Relaxed structures: P21/c Ag2SiS3(001) on F-43m AlP(110)

3 cells of Ag2SiS3(001) on 6 of AlP(110), with [010] along [1-1-2]; the film is strained by +1.2% and −4.2% in the plane and +2.1% along its normal. The learned potential PET-MAD placed the film on the substrate, for up to three pairs of terminations. DFT then relaxed up to 6 Å on each side of the interface, with the rest of the substrate held and the rest of the film rigid, and the same atoms of each slab alone.

The interface (48 Ag, 60 Al, 60 P, 72 S and 24 Si atoms), relaxed in r2SCAN+rVV10:
264
Lattice="3.8633 5.4636 0 -15.4534 10.9272 0 0 0 56" pbc="T T F"
P -0.005 1.223 7.327
P -7.732 6.686 7.327
P -3.868 6.686 7.327
P -0.005 6.686 7.327
P -11.595 12.15 7.327
P -7.732 12.15 7.327
Al -1.936 2.326 7.935
Al -9.663 7.79 7.935
Al -5.799 7.79 7.935
Al -1.936 7.79 7.935
Al -13.526 13.253 7.935
Al -9.663 13.253 7.935
Al -0.001 0.003 9.349
Al -7.728 5.466 9.349
Al -3.864 5.466 9.349
Al -0.001 5.466 9.349
Al -11.591 10.93 9.349
Al -7.728 10.93 9.349
P -5.797 4.099 9.444
P -1.934 4.099 9.444
P 1.93 4.099 9.444
P -13.524 9.562 9.444
P -9.66 9.562 9.444
P -5.797 9.562 9.444
P 0 1.342 11.342
P -7.727 6.806 11.342
P -3.863 6.806 11.342
P 0 6.806 11.342
P -11.59 12.269 11.342
P -7.727 12.269 11.342
Al -1.93 2.717 11.381
Al -9.657 8.181 11.381
Al -5.794 8.181 11.381
Al -1.93 8.181 11.381
Al -13.52 13.644 11.381
Al -9.657 13.644 11.381
Al 0 0 13.289
P -5.795 4.098 13.289
P -1.932 4.098 13.289
P 1.932 4.098 13.289
Al -7.727 5.464 13.289
Al -3.863 5.464 13.289
Al 0 5.464 13.289
P -13.522 9.561 13.289
P -9.658 9.561 13.289
P -5.795 9.561 13.289
Al -11.59 10.927 13.289
Al -7.727 10.927 13.289
P 0 1.366 15.221
Al -1.932 2.732 15.221
Al 1.932 2.732 15.221
P -7.727 6.83 15.221
P -3.863 6.83 15.221
P 0 6.83 15.221
Al -9.658 8.195 15.221
Al -5.795 8.195 15.221
Al -1.932 8.195 15.221
P -11.59 12.293 15.221
P -7.727 12.293 15.221
Al -9.658 13.659 15.221
Al 0 0 17.152
P -5.795 4.098 17.152
P -1.932 4.098 17.152
P 1.932 4.098 17.152
Al -7.727 5.464 17.152
Al -3.863 5.464 17.152
Al 0 5.464 17.152
P -13.522 9.561 17.152
P -9.658 9.561 17.152
P -5.795 9.561 17.152
Al -11.59 10.927 17.152
Al -7.727 10.927 17.152
P 0 1.366 19.084
Al -1.932 2.732 19.084
Al 1.932 2.732 19.084
P -7.727 6.83 19.084
P -3.863 6.83 19.084
P 0 6.83 19.084
Al -9.658 8.195 19.084
Al -5.795 8.195 19.084
Al -1.932 8.195 19.084
P -11.59 12.293 19.084
P -7.727 12.293 19.084
Al -9.658 13.659 19.084
P 1.909 4.077 20.99
Al -3.871 5.436 20.963
Al -0.03 5.412 21.029
Al 3.848 5.441 21.035
Al -7.701 5.511 21.012
P -1.932 9.546 21.002
P -13.516 9.566 21.001
P -9.624 9.608 20.98
P -5.763 9.606 21.029
Al -11.576 10.931 21.018
P -1.964 4.031 21.059
Al -7.695 10.987 21.067
P -3.871 6.883 22.854
P -7.67 7.025 22.877
Al -1.886 8.137 22.906
Al -13.564 13.592 22.882
P -0.036 1.272 23.042
Al -1.994 2.568 22.96
Al -5.722 8.347 23.042
Al -9.648 8.351 22.97
P -11.581 12.313 22.952
P -7.662 12.38 23.015
Al -9.638 13.689 22.951
P -0.05 6.662 23.068
Al -3.956 5.102 24.277
Al -3.803 10.742 24.346
P 1.869 3.902 24.828
P -1.981 9.409 24.839
Al -11.587 10.868 24.825
P -2.077 3.889 24.916
P -9.573 9.721 24.864
Al -7.595 10.969 24.932
P -9.645 15 24.886
Al -11.659 16.143 24.92
Al -0.101 5.151 24.959
P -5.672 9.622 25.04
Ag -13.153 12.938 26.251
Ag -9.242 8.075 26.589
Ag -9.816 13.342 26.598
Ag -3.818 3.802 26.665
Ag -4.183 10.597 26.951
S -7.499 12.275 26.976
S -0.14 0.612 27.175
S -6.879 7.479 27.168
Ag -1.349 2.79 27.279
S 0.033 5.075 27.315
S -11.439 11.402 27.383
S -5.487 4.864 28.091
S -2.837 7.061 28.39
S 2.025 3.091 28.753
Si -1.028 5.999 28.879
Si -7.3 11.311 28.878
Si -11.986 15.66 28.855
Si -6.916 8.456 28.995
S -8.722 9.703 28.977
Si -11.71 12.731 29.034
S -5.497 10.149 29.074
S -10.261 14.366 29.084
Si -1.706 8.677 29.312
S 0.238 7.675 29.372
Ag -0.118 2.65 30.145
Ag -4.582 6.178 30.165
S -1.448 4.72 30.505
Ag -10.737 9.472 30.498
S 2.981 5.8 30.59
S -7.508 12.563 30.559
S -6.664 7.508 30.827
S -11.857 11.654 30.815
S -2.36 9.305 31.169
Ag -3.796 3.814 31.901
Ag -8.947 7.457 31.901
Ag -14.098 11.099 31.901
Ag 0.645 4.782 32.014
Ag -4.506 8.425 32.014
Ag -9.657 12.067 32.014
S 1.338 2.503 33.116
S -3.813 6.145 33.116
S -8.964 9.788 33.116
S 0.236 7.015 33.157
S -4.915 10.658 33.157
S -10.066 14.3 33.157
Ag -2.058 7.857 33.644
Ag -7.21 11.499 33.644
Ag -12.361 15.142 33.644
S -1.497 3.87 34.601
S -6.648 7.513 34.601
S -11.799 11.155 34.601
Si -2.611 2.023 34.922
Si 0.205 2.567 34.877
Si -7.762 5.665 34.922
Si -4.946 6.209 34.877
Si -12.913 9.308 34.922
Si -10.097 9.851 34.877
S -0.911 0.72 35.197
S -6.062 4.362 35.197
S -11.213 8.005 35.197
Ag -1.639 5.835 36.153
Ag -6.79 9.477 36.153
Ag -11.941 13.12 36.153
S 1.219 3.034 36.644
S -3.932 6.676 36.644
S -9.083 10.318 36.644
S 0.114 7.547 36.68
S -5.037 11.189 36.68
S -10.188 14.832 36.68
Ag 0.816 5.273 37.79
Ag -4.335 8.915 37.79
Ag -9.487 12.558 37.79
Ag -3.768 4.414 37.898
Ag -8.919 8.057 37.898
Ag -14.07 11.699 37.898
S -1.389 4.518 39.002
S 3.004 5.877 39.045
S -6.54 8.161 39.002
S -2.147 9.519 39.045
S -11.691 11.803 39.002
S -7.298 13.162 39.045
Ag -2.431 2.292 39.51
Ag -7.582 5.935 39.51
Ag -12.733 9.577 39.51
S 1.527 3.094 40.487
S -3.624 6.737 40.487
S -8.775 10.379 40.487
Si 2.906 4.752 40.806
Si -1.827 5.57 40.762
Si -2.245 8.394 40.806
Si -6.978 9.212 40.762
Si -7.396 12.036 40.806
Si -12.129 12.854 40.762
S -0.448 7.231 41.082
S -5.599 10.873 41.082
S -10.75 14.516 41.082
Ag -0.369 2.572 42.041
Ag -5.52 6.215 42.041
Ag -10.671 9.857 42.041
S -1.928 4.453 42.529
S -7.079 8.095 42.529
S -12.23 11.737 42.529
S 2.465 5.809 42.561
S -2.686 9.451 42.561
S -7.837 13.094 42.561
Ag -4.178 4.084 43.67
Ag -9.329 7.726 43.67
Ag -14.48 11.369 43.67
Ag 0.263 5.052 43.783
Ag -4.888 8.694 43.783
Ag -10.039 12.337 43.783
S -0.127 7.286 44.911
S -5.278 10.928 44.911
S -10.429 14.571 44.911
S 0.961 2.767 44.952
S -4.19 6.41 44.952
S -9.341 10.052 44.952
Ag 2.716 4.5 45.278
Ag -2.435 8.143 45.278
Ag -7.586 11.785 45.278
S -1.878 4.108 46.404
S -7.029 7.75 46.404
S -12.18 11.393 46.404
Si -3 2.275 46.705
Si -0.188 2.796 46.715
Si -8.151 5.917 46.705
Si -5.339 6.438 46.715
Si -13.302 9.559 46.705
Si -10.49 10.081 46.715
S -1.291 0.939 46.901
S -6.442 4.581 46.901
S -11.593 8.224 46.901
Ag -2.114 6.316 47.688
Ag -7.265 9.958 47.688
Ag -12.416 13.601 47.688
S -0.212 7.747 48.502
S -5.364 11.389 48.502
S -10.515 15.031 48.502
S 0.747 3.072 48.569
S -4.404 6.715 48.569
S -9.555 10.357 48.569
Ag 0.43 5.422 48.677
Ag -4.721 9.064 48.677
Ag -9.872 12.707 48.677

The strained slab of P21/c Ag2SiS3(001) alone (48 Ag, 72 S and 24 Si atoms), relaxed in r2SCAN+rVV10:
144
Lattice="3.8633 5.4636 0 -15.4534 10.9272 0 0 0 35.84" pbc="T T F"
Ag -3.449 4.12 7.067
Ag -8.601 7.762 7.067
Ag -13.752 11.405 7.067
S 3.236 5.494 7.205
S -1.914 9.137 7.205
S -7.066 12.779 7.205
S -1.036 4.298 7.28
S -6.187 7.94 7.28
S -11.339 11.582 7.28
Ag -1.794 2.034 8.088
Ag -6.946 5.676 8.088
Ag -12.097 9.319 8.088
S 1.898 2.841 8.859
S -3.253 6.484 8.858
S -8.404 10.126 8.859
Si -1.432 5.307 9.073
Si -1.87 8.155 9.057
Si -6.584 8.948 9.073
Si -7.021 11.797 9.058
Si -11.735 12.591 9.074
Si -12.173 15.439 9.058
S -0.077 6.983 9.382
S -5.228 10.625 9.382
S -10.38 14.267 9.382
Ag 0.07 2.335 10.474
Ag -5.08 5.978 10.474
Ag -10.232 9.62 10.474
S 2.859 5.575 10.827
S -2.292 9.218 10.827
S -7.444 12.86 10.827
S -1.528 4.219 10.867
S -6.679 7.861 10.867
S -11.83 11.504 10.867
Ag -3.768 3.829 11.982
Ag -8.919 7.471 11.982
Ag -14.07 11.114 11.982
Ag 0.673 4.797 12.095
Ag -4.478 8.439 12.095
Ag -9.629 12.082 12.095
S 1.366 2.517 13.197
S -3.785 6.16 13.197
S 0.264 7.03 13.238
S -8.936 9.802 13.197
S -4.887 10.672 13.238
S -10.038 14.315 13.238
Ag -2.03 7.871 13.725
Ag -7.182 11.514 13.725
Ag -12.333 15.156 13.725
S -1.469 3.885 14.682
S -6.62 7.527 14.682
S -11.771 11.17 14.682
Si -2.583 2.038 15.003
Si 0.233 2.581 14.957
Si -7.734 5.68 15.003
Si -4.918 6.223 14.957
Si -12.885 9.322 15.003
Si -10.069 9.866 14.957
S -0.883 0.734 15.278
S -6.034 4.377 15.278
S -11.185 8.019 15.278
Ag -1.611 5.849 16.234
Ag -6.762 9.492 16.234
Ag -11.913 13.134 16.234
S 1.247 3.048 16.725
S -3.904 6.691 16.725
S -9.055 10.333 16.725
S 0.142 7.562 16.761
S -5.009 11.204 16.761
S -10.16 14.846 16.761
Ag 0.844 5.287 17.87
Ag -4.307 8.93 17.87
Ag -9.459 12.572 17.87
Ag -3.74 4.429 17.979
Ag -8.891 8.071 17.979
Ag -14.042 11.713 17.979
S -1.361 4.533 19.082
S 3.032 5.891 19.125
S -6.512 8.175 19.082
S -2.119 9.534 19.125
S -11.663 11.818 19.082
S -7.27 13.176 19.125
Ag -2.403 2.307 19.591
Ag -7.554 5.949 19.591
Ag -12.705 9.592 19.591
S 1.555 3.109 20.568
S -3.596 6.751 20.568
S -8.747 10.393 20.568
Si -1.799 5.584 20.843
Si -6.95 9.227 20.843
Si -12.101 12.869 20.843
Si 2.934 4.766 20.887
Si -2.217 8.409 20.887
Si -7.368 12.051 20.887
S -0.42 7.245 21.163
S -5.571 10.888 21.163
S -10.722 14.53 21.163
Ag -0.341 2.587 22.121
Ag -5.492 6.229 22.121
Ag -10.643 9.872 22.121
S -1.899 4.467 22.609
S 2.493 5.823 22.642
S -7.051 8.11 22.609
S -2.658 9.466 22.642
S -12.202 11.752 22.609
S -7.809 13.108 22.642
Ag -4.15 4.099 23.751
Ag -9.301 7.741 23.751
Ag -14.452 11.383 23.751
Ag 0.291 5.066 23.864
Ag -4.86 8.709 23.864
Ag -10.011 12.351 23.864
S 0.989 2.782 25.033
S -4.162 6.424 25.033
S -0.099 7.301 24.992
S -9.313 10.066 25.033
S -5.25 10.943 24.992
S -10.401 14.585 24.992
Ag 2.744 4.515 25.359
Ag -2.407 8.157 25.359
Ag -7.558 11.8 25.359
S -1.85 4.122 26.485
S -7.001 7.765 26.485
S -12.152 11.407 26.485
Si -2.972 2.289 26.786
Si -0.16 2.81 26.796
Si -8.123 5.932 26.786
Si -5.311 6.453 26.796
Si -13.274 9.574 26.786
Si -10.462 10.095 26.796
S -1.263 0.953 26.982
S -6.414 4.596 26.982
S -11.565 8.238 26.982
Ag -2.086 6.33 27.768
Ag -7.237 9.973 27.768
Ag -12.389 13.615 27.768
S 0.775 3.087 28.649
S -4.376 6.729 28.649
S -0.184 7.761 28.583
S -9.527 10.371 28.649
S -5.336 11.403 28.583
S -10.487 15.046 28.583
Ag 0.458 5.436 28.758
Ag -4.693 9.079 28.758
Ag -9.844 12.721 28.758

The interface (48 Ag, 60 Al, 60 P, 72 S and 24 Si atoms), relaxed in r2SCAN+rVV10:
264
Lattice="3.8633 5.4636 0 -15.4534 10.9272 0 0 0 56" pbc="T T F"
P -0.005 1.223 7.247
P -7.732 6.686 7.247
P -3.868 6.686 7.247
P -0.005 6.686 7.247
P -11.595 12.15 7.247
P -7.732 12.15 7.247
Al -1.936 2.326 7.854
Al -9.663 7.79 7.854
Al -5.799 7.79 7.854
Al -1.936 7.79 7.854
Al -13.526 13.253 7.854
Al -9.663 13.253 7.854
Al -0.001 0.003 9.269
Al -7.728 5.466 9.269
Al -3.864 5.466 9.269
Al -0.001 5.466 9.269
Al -11.591 10.93 9.269
Al -7.728 10.93 9.269
P -5.797 4.099 9.364
P -1.934 4.099 9.364
P 1.93 4.099 9.364
P -13.524 9.562 9.364
P -9.66 9.562 9.364
P -5.797 9.562 9.364
P 0 1.342 11.262
Al -1.93 2.717 11.301
P -7.727 6.806 11.262
P -3.863 6.806 11.262
P 0 6.806 11.262
Al -9.657 8.181 11.301
Al -5.794 8.181 11.301
Al -1.93 8.181 11.301
P -11.59 12.269 11.262
P -7.727 12.269 11.262
Al -13.52 13.644 11.301
Al -9.657 13.644 11.301
Al 0 0 13.209
P -5.795 4.098 13.209
P -1.932 4.098 13.209
P 1.932 4.098 13.209
Al -7.727 5.464 13.209
Al -3.863 5.464 13.209
Al 0 5.464 13.209
P -13.522 9.561 13.209
P -9.658 9.561 13.209
P -5.795 9.561 13.209
Al -11.59 10.927 13.209
Al -7.727 10.927 13.209
P 0 1.366 15.14
Al -1.932 2.732 15.14
Al 1.932 2.732 15.14
P -7.727 6.83 15.14
P -3.863 6.83 15.14
P 0 6.83 15.14
Al -9.658 8.195 15.14
Al -5.795 8.195 15.14
Al -1.932 8.195 15.14
P -11.59 12.293 15.14
P -7.727 12.293 15.14
Al -9.658 13.659 15.14
Al 0 0 17.072
P -5.795 4.098 17.072
P -1.932 4.098 17.072
P 1.932 4.098 17.072
Al -7.727 5.464 17.072
Al -3.863 5.464 17.072
Al 0 5.464 17.072
P -13.522 9.561 17.072
P -9.658 9.561 17.072
P -5.795 9.561 17.072
Al -11.59 10.927 17.072
Al -7.727 10.927 17.072
P 0 1.366 19.004
Al -1.932 2.732 19.004
Al 1.932 2.732 19.004
P -7.727 6.83 19.004
P -3.863 6.83 19.004
P 0 6.83 19.004
Al -9.658 8.195 19.004
Al -5.795 8.195 19.004
Al -1.932 8.195 19.004
P -11.59 12.293 19.004
P -7.727 12.293 19.004
Al -9.658 13.659 19.004
Al 0.002 0.007 20.891
P -5.792 4.105 20.92
P 1.929 4.14 20.885
P -1.915 4.16 20.939
P -9.68 9.516 20.932
Al -11.602 10.885 20.891
P -9.672 14.992 20.939
Al -3.866 5.495 20.983
Al 0.015 5.542 20.998
P -5.794 9.53 20.959
Al -7.741 10.886 20.96
Al -3.867 10.924 20.969
P -0.017 1.523 22.731
Al 1.946 2.787 22.8
Al -9.718 8.076 22.818
P -11.634 12.28 22.818
P 0.061 6.952 22.945
Al -5.791 8.17 22.921
Al -1.928 8.236 22.873
Al -9.67 13.595 22.866
Al -1.912 2.923 22.953
P -7.739 6.802 22.955
P -3.838 6.802 22.999
P -7.785 12.171 22.977
Al -11.622 16.141 24.144
Al -11.748 10.557 24.358
P 1.935 4.094 24.703
P -9.82 9.387 24.736
P -5.762 4.13 24.772
Al -3.898 10.799 24.848
P -9.825 14.898 24.807
Al -3.735 5.327 24.938
Al 0.134 5.569 24.872
P -5.824 9.485 24.861
Al -7.839 10.642 24.857
P -1.732 4.161 24.981
Ag -2.762 7.867 26.168
Ag -11.829 14.389 26.399
Ag -9.773 7.995 26.683
Ag -5.646 8 26.742
Ag -0.718 3.011 26.939
S 1.066 6.595 26.854
S -7.635 6.359 27.013
S -8.523 10.887 27.178
S -4.063 6.035 27.309
S -13.978 12.865 27.626
S -8.648 14.302 27.703
Ag -10.962 10.683 27.891
S -1.573 8.24 28.571
Si 0.073 6.784 28.686
S -11.844 15.566 28.703
S -5.726 9.393 28.93
Si -7.391 10.785 28.938
Si -4.583 11.227 28.912
S -1.134 5.011 29.038
Si -2.732 6.434 28.964
S -10.098 7.145 29.139
Si -12.944 13.732 29.214
Si -10.031 14.433 29.201
S -11.133 12.576 29.54
Ag -0.38 1.635 29.673
Ag -5.24 4.584 30.245
S -2.713 1.942 30.383
Ag -10.7 9.381 30.555
S -7.334 5.916 30.654
S -3.771 6.64 30.744
S -8.496 10.442 30.698
S 1.369 3.031 30.949
S -13.098 9.474 31.071
Ag -2.883 4.461 31.906
Ag -8.034 8.104 31.906
Ag -13.185 11.746 31.906
Ag 1.549 5.415 32.019
Ag -3.603 9.058 32.019
Ag -8.754 12.7 32.019
S -5.086 3.7 33.121
S -10.237 7.343 33.121
S -15.388 10.985 33.121
S -0.693 5.056 33.162
S -5.844 8.698 33.162
S -10.995 12.341 33.162
Ag -2.251 6.939 33.649
Ag -7.402 10.582 33.649
Ag -12.554 14.224 33.649
S -2.169 2.275 34.606
S -7.32 5.917 34.606
S -12.471 9.56 34.606
Si -0.373 1.105 34.881
Si -0.799 3.941 34.927
Si -5.524 4.747 34.881
Si -5.95 7.584 34.927
Si -10.675 8.39 34.881
Si -11.101 11.226 34.927
S 0.997 2.773 35.202
S -4.154 6.415 35.202
S -9.306 10.057 35.202
Ag -0.205 7.218 36.158
Ag -5.356 10.86 36.158
Ag -10.508 14.502 36.158
S 3.389 5.457 36.649
S -1.762 9.099 36.649
S -6.914 12.742 36.649
S -1.235 4.994 36.684
S -6.386 8.636 36.684
S -11.537 12.279 36.684
Ag 1.143 5.091 37.794
Ag -4.008 8.733 37.794
Ag -9.159 12.375 37.794
Ag -3.439 4.235 37.903
Ag -8.59 7.877 37.903
Ag -13.741 11.52 37.903
S -2.744 1.957 39.006
S 1.303 2.826 39.049
S -7.895 5.599 39.006
S -3.848 6.468 39.049
S -13.046 9.242 39.006
S -8.999 10.111 39.049
Ag -0.993 3.682 39.515
Ag -6.144 7.324 39.515
Ag -11.295 10.966 39.515
S 3.434 5.146 40.492
S -1.717 8.789 40.492
S -6.868 12.431 40.492
Si 2.331 3.294 40.811
Si -2.82 6.936 40.811
Si -0.018 7.483 40.767
Si -7.971 10.579 40.811
Si -5.169 11.126 40.767
Si -10.32 14.768 40.767
S -1.124 5.629 41.087
S -6.275 9.272 41.087
S -11.426 12.914 41.087
Ag -0.569 1.644 42.045
Ag -5.721 5.287 42.045
Ag -10.872 8.929 42.045
S -2.861 2.487 42.533
S -8.013 6.129 42.533
S -13.164 9.772 42.533
S 1.187 3.357 42.566
S -3.964 6.999 42.566
S -9.115 10.642 42.566
Ag -3.264 4.731 43.675
Ag -8.415 8.373 43.675
Ag -13.566 12.016 43.675
Ag 1.167 5.685 43.788
Ag -3.984 9.327 43.788
Ag -9.135 12.97 43.788
S -0.309 0.31 44.885
S -5.46 3.952 44.885
S -10.612 7.595 44.885
S -1.063 5.301 44.983
S -6.214 8.944 44.983
S -11.365 12.586 44.983
Ag 2.503 3.552 45.282
Ag -2.648 7.194 45.282
Ag -7.799 10.837 45.282
S -2.531 2.52 46.399
S -7.682 6.163 46.399
S -12.833 9.805 46.399
Si -0.738 1.344 46.659
Si -5.889 4.987 46.659
Si -11.04 8.629 46.659
Si -1.154 4.174 46.754
Si -6.305 7.817 46.754
Si -11.456 11.459 46.754
S 0.661 3.01 46.881
S -4.49 6.653 46.881
S -9.642 10.295 46.881
Ag -0.805 7.367 47.72
Ag -5.956 11.01 47.72
Ag -11.107 14.652 47.72
S 3.017 5.728 48.452
S -2.135 9.37 48.452
S -7.286 13.013 48.452
S -1.368 5.11 48.614
S -6.519 8.753 48.614
S -11.67 12.395 48.614
Ag -3.691 4.576 48.754
Ag -8.842 8.218 48.754
Ag -13.993 11.861 48.754

The strained slab of P21/c Ag2SiS3(001) alone (48 Ag, 72 S and 24 Si atoms), relaxed in r2SCAN+rVV10:
144
Lattice="3.8633 5.4636 0 -15.4534 10.9272 0 0 0 35.84" pbc="T T F"
Ag 1.54 4.896 6.979
Ag -3.613 8.539 6.978
Ag -8.763 12.181 6.979
S -2.549 1.813 7.175
S -7.702 5.455 7.175
S -12.852 9.098 7.176
S 1.689 2.489 7.323
S -3.465 6.131 7.322
S -8.614 9.774 7.322
Ag -0.633 3.15 8.044
Ag -5.787 6.795 8.044
Ag -10.936 10.435 8.045
S -1.376 8.494 8.873
S -6.527 12.137 8.875
S -11.678 15.78 8.876
Si 0.343 7.183 9.027
Si -4.808 10.826 9.027
Si -9.959 14.468 9.028
Si -2.488 6.623 9.112
Si -7.638 10.266 9.113
Si -12.788 13.908 9.113
S -0.771 5.334 9.393
S -5.922 8.977 9.395
S -11.072 12.618 9.395
Ag -0.194 1.301 10.466
Ag -5.344 4.942 10.464
Ag -10.495 8.584 10.467
S -2.502 2.179 10.807
S -7.651 5.821 10.807
S -12.802 9.464 10.808
S 1.54 3.049 10.886
S -3.611 6.692 10.886
S -8.762 10.335 10.887
Ag -2.869 4.42 11.98
Ag -8.02 8.062 11.98
Ag -13.171 11.705 11.98
Ag 1.563 5.374 12.092
Ag -3.589 9.016 12.092
Ag -8.74 12.659 12.092
S -5.072 3.659 13.195
S -0.679 5.015 13.236
S -10.223 7.301 13.195
S -5.83 8.657 13.236
S -15.374 10.944 13.195
S -10.981 12.3 13.236
Ag -2.237 6.898 13.723
Ag -7.388 10.54 13.723
Ag -12.54 14.182 13.723
S -2.155 2.234 14.679
S -7.306 5.876 14.679
S -12.457 9.518 14.679
Si -0.359 1.064 14.955
Si -0.785 3.9 15.001
Si -5.51 4.706 14.955
Si -5.936 7.542 15.001
Si -10.661 8.348 14.955
Si -11.087 11.185 15.001
S 1.011 2.731 15.276
S -4.14 6.374 15.276
S -9.291 10.016 15.276
Ag -0.191 7.176 16.232
Ag -5.342 10.819 16.232
Ag -10.493 14.461 16.232
S 3.403 5.415 16.723
S -1.749 9.058 16.723
S -6.9 12.7 16.723
S -1.221 4.952 16.758
S -6.372 8.595 16.758
S -11.523 12.237 16.758
Ag 1.157 5.049 17.868
Ag -3.994 8.692 17.868
Ag -9.145 12.334 17.868
Ag -3.425 4.193 17.977
Ag -8.576 7.836 17.977
Ag -13.727 11.478 17.977
S 1.317 2.784 19.123
S -3.834 6.427 19.123
S 1.134 7.379 19.08
S -8.985 10.069 19.123
S -4.018 11.021 19.08
S -9.169 14.664 19.08
Ag -0.979 3.64 19.589
Ag -6.13 7.283 19.589
Ag -11.281 10.925 19.589
S 3.448 5.105 20.565
S -1.703 8.747 20.565
S -6.854 12.39 20.565
Si -0.004 7.442 20.841
Si -5.155 11.084 20.841
Si -10.306 14.727 20.841
Si -2.806 6.895 20.885
Si -7.957 10.537 20.885
Si -13.108 14.18 20.885
S -1.11 5.588 21.161
S -6.261 9.23 21.161
S -11.412 12.873 21.161
Ag -0.555 1.603 22.119
Ag -5.707 5.245 22.119
Ag -10.858 8.887 22.119
S -2.848 2.445 22.607
S 1.201 3.316 22.64
S -7.999 6.088 22.607
S -3.95 6.958 22.64
S -13.15 9.73 22.607
S -9.101 10.6 22.64
Ag -3.25 4.69 23.749
Ag -8.401 8.332 23.749
Ag -13.552 11.975 23.749
Ag 1.181 5.644 23.861
Ag -3.97 9.286 23.861
Ag -9.121 12.928 23.861
S -0.295 0.268 24.959
S -5.446 3.911 24.959
S -10.598 7.553 24.959
S -1.049 5.26 25.057
S -6.2 8.902 25.057
S -11.351 12.545 25.057
Ag -2.634 7.153 25.355
Ag -7.785 10.795 25.355
Ag -12.936 14.438 25.355
S -2.517 2.479 26.472
S -7.668 6.121 26.472
S -12.819 9.764 26.472
Si -0.724 1.303 26.732
Si -5.875 4.945 26.732
Si -11.026 8.588 26.732
Si -1.14 4.133 26.828
Si -6.291 7.775 26.828
Si -11.442 11.418 26.828
S 0.675 2.969 26.955
S -4.476 6.611 26.955
S -9.628 10.254 26.955
Ag -0.791 7.326 27.794
Ag -5.942 10.968 27.794
Ag -11.093 14.611 27.794
S 3.031 5.687 28.526
S -2.121 9.329 28.526
S -7.272 12.971 28.526
S -1.354 5.069 28.687
S -6.505 8.711 28.687
S -11.656 12.354 28.687
Ag -3.677 4.535 28.828
Ag -8.828 8.177 28.828
Ag -13.979 11.819 28.828
